Relaxed structures from a DFT study of the step Si-H* + RuCp2 → Si-Ru(C5H5)* + CpH on Si(100)-(2×1), with one H on each dimer atom

They can include metastable forms, forms that only their symmetry keeps from distorting, and reference structures, such as a clean host or a free molecule. Many lattices were held, and may come from another functional. Learned potentials proposed many of the starting structures, and made any amorphous part.

A slab (5 C, 28 H, 1 Ru and 56 Si atoms), relaxed in r2SCAN+rVV10 with the first 32 atoms held:
90
Lattice="10.8715 0 0 0 10.8715 0 0 0 23" pbc="T T F"
H 0.806 0.806 4.755
H 6.239 0.804 4.75
H 1.912 1.912 4.755
H 7.35 1.914 4.75
H 3.524 3.524 4.755
H 8.957 3.522 4.75
H 4.63 4.63 4.755
H 10.068 4.632 4.75
H 0.804 6.239 4.75
H 6.242 6.242 4.755
H 7.348 7.348 4.755
H 1.914 7.35 4.75
H 3.522 8.957 4.75
H 8.959 8.959 4.755
H 4.632 10.068 4.75
H 10.066 10.066 4.755
Si 0 0 5.678
Si 5.436 0 5.678
Si 2.718 2.718 5.678
Si 8.154 2.718 5.678
Si 0 5.436 5.678
Si 5.436 5.436 5.678
Si 2.718 8.154 5.678
Si 8.154 8.154 5.678
Si 4.077 1.359 7.037
Si 9.513 1.359 7.037
Si 1.359 4.077 7.037
Si 6.795 4.077 7.037
Si 4.077 6.795 7.037
Si 9.513 6.795 7.037
Si 1.359 9.513 7.037
Si 6.795 9.513 7.037
Si 8.135 0.013 8.394
Si 5.458 2.705 8.385
Si 10.851 2.736 8.387
Si 8.181 5.404 8.378
Si 2.695 5.462 8.393
Si 0.016 8.141 8.408
Si 5.415 8.175 8.391
Si 2.736 10.848 8.386
Si 6.794 6.771 9.644
Si 1.348 1.348 9.666
Si 4.074 4.078 9.668
Si 9.473 9.487 9.705
Si 6.793 1.363 9.806
Si 9.518 4.075 9.817
Si 1.377 6.809 9.839
Si 4.079 9.525 9.82
Si 2.708 2.718 10.968
Si 5.443 5.44 10.974
Si 8.093 8.112 11.017
Si 10.85 10.869 10.993
Si 5.429 0.029 11.202
Si 8.156 2.71 11.208
Si 0.005 5.437 11.209
Si 2.758 8.165 11.248
Si 6.726 4.137 12.442
Si 6.881 9.517 12.423
Si 9.619 1.347 12.492
Si 3.996 1.446 12.46
Si 1.454 4.03 12.451
Si 4.24 6.761 12.493
Si 9.429 6.833 12.461
Si 1.29 9.596 12.468
Si 8.71 10.356 13.504
Si 3.237 4.973 13.646
Si 2.205 0.526 13.684
Si 0.541 2.265 13.697
Si 4.917 3.255 13.66
Si 7.733 5.83 13.724
Si 10.363 8.624 13.652
Si 5.905 7.352 14.107
Ru 7.04 9.29 14.864
H 2.849 5.321 15.046
H 8.214 5.323 15.046
H 2.589 0.151 15.081
H 0.173 2.638 15.096
H 5.292 2.907 15.065
H 10.714 8.288 15.066
H 5.216 0.642 15.182
H 5.253 6.696 15.305
C 5.811 10.816 15.752
H 7.729 1.059 16.085
H 4.39 9.112 16.081
C 7.137 0.169 16.247
C 5.372 9.536 16.235
C 6.45 8.945 16.958
C 7.542 9.876 16.952
H 6.443 7.974 17.43
H 8.511 9.715 17.402

A slab (5 C, 28 H, 1 Ru and 56 Si atoms), relaxed in rev-vdW-DF2 with the first 32 atoms held:
90
Lattice="10.8715 0 0 0 10.8715 0 0 0 23" pbc="T T F"
H 0.806 0.806 4.755
H 6.239 0.804 4.75
H 1.912 1.912 4.755
H 7.35 1.914 4.75
H 3.524 3.524 4.755
H 8.957 3.522 4.75
H 4.63 4.63 4.755
H 10.068 4.632 4.75
H 0.804 6.239 4.75
H 6.242 6.242 4.755
H 7.348 7.348 4.755
H 1.914 7.35 4.75
H 3.522 8.957 4.75
H 8.959 8.959 4.755
H 4.632 10.068 4.75
H 10.066 10.066 4.755
Si 0 0 5.678
Si 5.436 0 5.678
Si 2.718 2.718 5.678
Si 8.154 2.718 5.678
Si 0 5.436 5.678
Si 5.436 5.436 5.678
Si 2.718 8.154 5.678
Si 8.154 8.154 5.678
Si 4.077 1.359 7.037
Si 9.513 1.359 7.037
Si 1.359 4.077 7.037
Si 6.795 4.077 7.037
Si 4.077 6.795 7.037
Si 9.513 6.795 7.037
Si 1.359 9.513 7.037
Si 6.795 9.513 7.037
Si 8.136 0.012 8.407
Si 5.456 2.706 8.397
Si 10.851 2.735 8.399
Si 8.181 5.404 8.389
Si 2.695 5.462 8.406
Si 0.015 8.142 8.421
Si 5.415 8.175 8.404
Si 2.736 10.849 8.398
Si 1.347 1.346 9.69
Si 4.073 4.079 9.694
Si 6.795 6.77 9.668
Si 9.469 9.484 9.733
Si 6.792 1.362 9.825
Si 9.517 4.074 9.835
Si 4.079 9.528 9.842
Si 1.379 6.811 9.86
Si 2.706 2.717 11.003
Si 5.443 5.442 11.01
Si 10.848 10.867 11.028
Si 8.088 8.111 11.057
Si 5.429 0.031 11.235
Si 8.153 2.711 11.235
Si 0.003 5.438 11.234
Si 2.761 8.167 11.28
Si 3.997 1.445 12.505
Si 9.617 1.352 12.53
Si 1.45 4.035 12.49
Si 6.727 4.135 12.486
Si 4.247 6.771 12.539
Si 9.432 6.828 12.504
Si 6.865 9.507 12.474
Si 1.291 9.595 12.511
Si 8.709 10.357 13.555
Si 2.205 0.525 13.74
Si 4.915 3.258 13.714
Si 3.23 4.984 13.697
Si 10.368 8.616 13.71
Si 0.536 2.272 13.751
Si 7.742 5.822 13.783
Si 5.902 7.343 14.179
Ru 7.04 9.286 14.922
H 2.593 0.141 15.147
H 5.298 2.911 15.131
H 2.829 5.333 15.107
H 8.235 5.3 15.11
H 10.729 8.274 15.134
H 0.156 2.652 15.159
H 5.248 0.679 15.255
H 5.24 6.664 15.375
C 5.839 10.833 15.821
H 4.379 9.144 16.147
H 7.781 1.055 16.166
C 7.173 0.164 16.318
C 5.378 9.552 16.298
C 6.452 8.939 17.022
C 7.561 9.857 17.021
H 6.428 7.961 17.498
H 8.534 9.679 17.477

A slab (5 C, 28 H, 1 Ru and 56 Si atoms), relaxed in PBEsol with the first 32 atoms held:
90
Lattice="10.8715 0 0 0 10.8715 0 0 0 23" pbc="T T F"
H 0.806 0.806 4.755
H 6.239 0.804 4.75
H 1.912 1.912 4.755
H 7.35 1.914 4.75
H 3.524 3.524 4.755
H 8.957 3.522 4.75
H 4.63 4.63 4.755
H 10.068 4.632 4.75
H 0.804 6.239 4.75
H 6.242 6.242 4.755
H 7.348 7.348 4.755
H 1.914 7.35 4.75
H 3.522 8.957 4.75
H 8.959 8.959 4.755
H 4.632 10.068 4.75
H 10.066 10.066 4.755
Si 0 0 5.678
Si 5.436 0 5.678
Si 2.718 2.718 5.678
Si 8.154 2.718 5.678
Si 0 5.436 5.678
Si 5.436 5.436 5.678
Si 2.718 8.154 5.678
Si 8.154 8.154 5.678
Si 4.077 1.359 7.037
Si 9.513 1.359 7.037
Si 1.359 4.077 7.037
Si 6.795 4.077 7.037
Si 4.077 6.795 7.037
Si 9.513 6.795 7.037
Si 1.359 9.513 7.037
Si 6.795 9.513 7.037
Si 8.134 0.014 8.395
Si 5.458 2.703 8.387
Si 10.85 2.736 8.387
Si 8.185 5.401 8.377
Si 2.693 5.464 8.394
Si 0.015 8.142 8.409
Si 5.415 8.175 8.392
Si 2.738 10.848 8.386
Si 6.796 6.768 9.642
Si 1.347 1.345 9.665
Si 4.072 4.078 9.669
Si 9.466 9.483 9.708
Si 6.793 1.361 9.81
Si 9.52 4.074 9.817
Si 1.376 6.81 9.84
Si 4.078 9.526 9.821
Si 2.705 2.717 10.97
Si 5.443 5.441 10.975
Si 8.087 8.112 11.024
Si 10.847 10.865 10.993
Si 5.426 0.027 11.205
Si 8.154 2.715 11.206
Si 0.005 5.435 11.208
Si 2.758 8.165 11.246
Si 6.727 4.141 12.445
Si 6.855 9.497 12.438
Si 3.995 1.445 12.458
Si 9.632 1.363 12.482
Si 1.463 4.04 12.453
Si 4.253 6.779 12.489
Si 9.427 6.826 12.459
Si 1.29 9.595 12.467
Si 8.726 10.351 13.455
Si 3.253 4.986 13.64
Si 10.359 8.618 13.648
Si 2.204 0.526 13.68
Si 0.555 2.269 13.695
Si 4.913 3.258 13.652
Si 7.725 5.842 13.729
Si 5.906 7.367 14.114
Ru 7.13 9.243 14.857
H 2.591 0.15 15.091
H 0.176 2.634 15.108
H 5.28 2.902 15.073
H 2.868 5.328 15.058
H 8.209 5.33 15.063
H 10.711 8.295 15.079
H 5.622 0.797 15.31
H 5.227 6.694 15.307
C 6.136 10.856 15.83
H 4.503 9.318 16.082
H 8.193 0.836 16.206
C 5.544 9.606 16.238
C 7.488 0.011 16.314
C 6.55 8.844 16.921
C 7.748 9.632 16.948
H 6.423 7.849 17.35
H 8.705 9.321 17.37
